Relaxed surfaces of Sc6MgRu5 (Immm)

Miller indices refer to the conventional cell with roughly a = 4.6 Å, b = 6.6 Å, c = 13.7 Å. A slab's termination, or an adsorbate's site, needn't be the most stable one. Unless it was free, the lattice is the bulk crystal's, which may come from another functional.

A (011) slab (4 Mg, 20 Ru and 24 Sc atoms), relaxed in r2SCAN:
48
Lattice="4.6 0 0 0 15.0965 0 0 0 26.6736" pbc="T T F"
Mg 0 5.179 7.167
Sc 2.3 3.005 8.037
Sc 0 10.512 8.132
Ru 2.3 5.46 8.554
Ru 0 12.971 8.679
Sc 0 0.704 8.992
Sc 2.3 8.161 8.977
Ru 0 3.44 9.35
Ru 2.3 10.987 9.389
Sc 0 6.163 10.028
Sc 2.3 13.675 9.95
Ru 2.3 1.392 10.288
Ru 0 8.96 10.313
Sc 2.3 4.211 10.824
Sc 0 11.775 10.884
Ru 0 14.458 11.35
Ru 2.3 6.909 11.35
Sc 0 2.042 11.694
Sc 2.3 9.591 11.698
Ru 0 4.791 12.415
Ru 2.3 12.329 12.427
Sc 0 7.498 12.815
Sc 2.3 15.032 12.777
Mg 2.3 2.821 13.316
Mg 0 10.374 13.358
Sc 2.3 5.697 13.859
Sc 0 13.26 13.896
Ru 0 0.866 14.247
Ru 2.3 8.404 14.258
Sc 0 3.605 14.975
Sc 2.3 11.154 14.98
Ru 0 6.287 15.324
Ru 2.3 13.835 15.324
Sc 2.3 1.42 15.79
Sc 0 8.985 15.85
Ru 2.3 4.236 16.36
Ru 0 11.804 16.385
Sc 2.3 7.033 16.646
Sc 0 14.617 16.724
Ru 0 2.209 17.285
Ru 2.3 9.755 17.324
Sc 0 5.035 17.697
Sc 2.3 12.492 17.682
Ru 2.3 0.225 17.995
Ru 0 7.735 18.119
Sc 2.3 2.683 18.542
Sc 0 10.19 18.637
Mg 2.3 8.016 19.507

A (011) slab (2 Mg, 10 Ru and 12 Sc atoms), relaxed in r2SCAN with the first 9 atoms held:
24
Lattice="4.6 0 0 2.3 7.5482 0 0 0 26.163" pbc="T T F"
Ru 2.3 6.905 11.379
Sc 4.6 2.059 11.743
Ru 4.6 4.793 12.392
Sc 4.6 7.495 12.826
Mg 2.3 2.824 13.337
Sc 2.3 5.701 13.847
Ru 4.6 0.854 14.282
Sc 4.6 3.588 14.931
Ru 4.6 6.291 15.294
Mg 4.6 5.173 7.183
Sc 2.3 2.997 8.07
Ru 2.3 5.467 8.569
Sc 4.6 0.645 9.012
Ru 4.6 3.445 9.373
Sc 4.6 6.175 10.034
Ru 2.3 1.412 10.345
Sc 2.3 4.213 10.834
Sc 2.3 1.424 15.801
Ru 2.3 4.241 16.353
Sc 2.3 7.065 16.704
Ru 4.6 2.212 17.281
Sc 4.6 4.946 17.636
Ru 2.3 0.228 17.995
Sc 2.3 2.675 18.553

A (100) slab (5 Mg, 25 Ru and 30 Sc atoms), relaxed in r2SCAN:
60
Lattice="6.529 0 0 0 13.6116 0 0 0 24.0999" pbc="T T F"
Mg 3.265 6.806 7.181
Sc 1.741 0 7.311
Sc 4.788 0 7.311
Ru 0 6.806 7.516
Ru 3.265 2.147 7.608
Sc 1.552 4.296 7.557
Sc 4.977 4.296 7.557
Sc 1.552 9.316 7.557
Sc 4.977 9.316 7.557
Ru 3.265 11.465 7.608
Ru 0 2.089 7.732
Ru 0 11.523 7.732
Mg 0 0 9.687
Ru 0 4.512 9.735
Ru 3.265 4.574 9.699
Sc 1.525 6.806 9.654
Sc 5.004 6.806 9.654
Ru 3.265 9.037 9.699
Ru 0 9.099 9.735
Ru 3.265 0 9.75
Sc 1.698 2.314 9.828
Sc 4.831 2.314 9.828
Sc 1.698 11.298 9.828
Sc 4.831 11.298 9.828
Sc 1.752 0 12.05
Sc 4.777 0 12.05
Ru 0 2.2 12.05
Ru 3.265 2.292 12.05
Sc 1.562 4.464 12.05
Sc 4.967 4.464 12.05
Ru 0 6.806 12.05
Mg 3.265 6.806 12.05
Sc 1.562 9.147 12.05
Sc 4.967 9.147 12.05
Ru 3.265 11.32 12.05
Ru 0 11.412 12.05
Ru 3.265 0 14.35
Sc 1.698 2.314 14.272
Sc 4.831 2.314 14.272
Sc 1.698 11.298 14.272
Sc 4.831 11.298 14.272
Mg 0 0 14.413
Ru 0 4.512 14.365
Ru 3.265 4.574 14.401
Sc 1.525 6.806 14.446
Sc 5.004 6.806 14.446
Ru 3.265 9.037 14.401
Ru 0 9.099 14.365
Ru 0 2.089 16.368
Ru 0 11.523 16.368
Ru 3.265 2.147 16.492
Sc 1.552 4.296 16.543
Sc 4.977 4.296 16.543
Sc 1.552 9.316 16.543
Sc 4.977 9.316 16.543
Ru 3.265 11.465 16.492
Ru 0 6.806 16.584
Sc 1.741 0 16.789
Sc 4.788 0 16.789
Mg 3.265 6.806 16.919

A (001) slab (2 Mg, 10 Ru and 12 Sc atoms), relaxed in r2SCAN with the first 8 atoms held:
24
Lattice="4.6 0 0 0 6.529 0 0 0 26.3271" pbc="T T F"
Ru 0 0 12.071
Sc 2.3 1.496 12.071
Mg 0 3.265 12.071
Sc 2.3 5.033 12.071
Ru 2.3 3.265 14.256
Ru 2.3 0 14.351
Sc 0 1.56 14.444
Sc 0 4.969 14.444
Ru 0 0 7.604
Sc 2.3 1.658 7.611
Sc 2.3 4.871 7.611
Ru 0 3.265 7.661
Sc 0 1.577 9.71
Sc 0 4.952 9.71
Ru 2.3 0 9.776
Ru 2.3 3.265 9.843
Sc 2.3 1.684 16.51
Sc 2.3 4.845 16.51
Ru 0 3.265 16.578
Ru 0 0 16.775
Sc 0 1.82 18.729
Ru 2.3 3.265 18.715
Sc 0 4.709 18.729
Mg 2.3 0 19.003

A (101) slab (6 Mg, 30 Ru and 36 Sc atoms), relaxed in r2SCAN with the first 28 atoms held:
72
Lattice="7.8909 0 0 -2.4887 11.8882 0 0 0 27.9736" pbc="T T F"
Mg 5.88 0.914 11.808
Ru -0.661 3.886 11.808
Mg 0.69 6.858 11.808
Ru 2.04 9.83 11.808
Sc 0.741 1.536 12.568
Sc 2.032 4.376 12.568
Sc 3.442 7.48 12.568
Sc 4.733 10.32 12.568
Ru 3.325 2.075 13.287
Ru 4.594 5.084 13.257
Ru 6.026 8.019 13.287
Ru -0.596 11.028 13.257
Sc 5.941 2.828 13.987
Sc -0.712 5.553 13.987
Sc 0.751 8.772 13.987
Sc 1.989 11.497 13.987
Ru 7.093 0.362 14.686
Ru 0.635 3.297 14.717
Ru 1.904 6.306 14.686
Ru 3.336 9.241 14.717
Sc 1.787 0.901 15.406
Sc 3.197 4.005 15.406
Sc 4.488 6.845 15.406
Sc -1.992 9.949 15.406
Mg 4.539 1.523 16.166
Ru 5.889 4.495 16.166
Mg -0.651 7.467 16.166
Ru 0.7 10.439 16.166
Mg 5.972 2.572 7.035
Ru 0.785 3.207 7.751
Sc 2.021 0.978 8.282
Sc 3.312 3.833 8.327
Sc 4.889 6.701 8.319
Sc -1.64 9.717 8.374
Ru 5.898 4.485 8.938
Ru 4.541 1.509 9.07
Ru -0.639 7.495 9.149
Ru 0.719 10.458 9.069
Sc 0.625 4.989 9.474
Sc 3.337 11.005 9.489
Sc 7.314 2.145 9.622
Sc 2.091 8.164 9.555
Ru 3.247 5.736 10.317
Ru 4.644 8.661 10.264
Ru -1.943 11.602 10.334
Ru 1.974 2.696 10.404
Sc 3.128 0.291 11.098
Sc 4.557 3.399 11.072
Sc 5.84 6.234 11.117
Sc -0.637 9.329 11.144
Sc 0.684 4.982 16.836
Sc 7.283 2.139 16.863
Sc 2.08 8.117 16.871
Sc 3.384 10.941 16.906
Ru 4.662 8.606 17.632
Ru -1.934 11.647 17.567
Ru 2.014 2.711 17.661
Ru 3.302 5.676 17.702
Sc -0.672 9.388 18.335
Sc 4.61 3.4 18.428
Sc 3.18 0.262 18.523
Sc 5.908 6.218 18.455
Ru 5.917 0.932 18.852
Ru -0.656 3.891 18.898
Ru 0.652 6.884 18.883
Ru 2.018 9.824 19.062
Sc 0.485 1.506 19.645
Sc 1.684 4.629 19.626
Sc 3.098 7.587 19.609
Sc 4.611 10.513 19.711
Ru -0.803 11.104 20.222
Mg 0.433 8.643 20.944
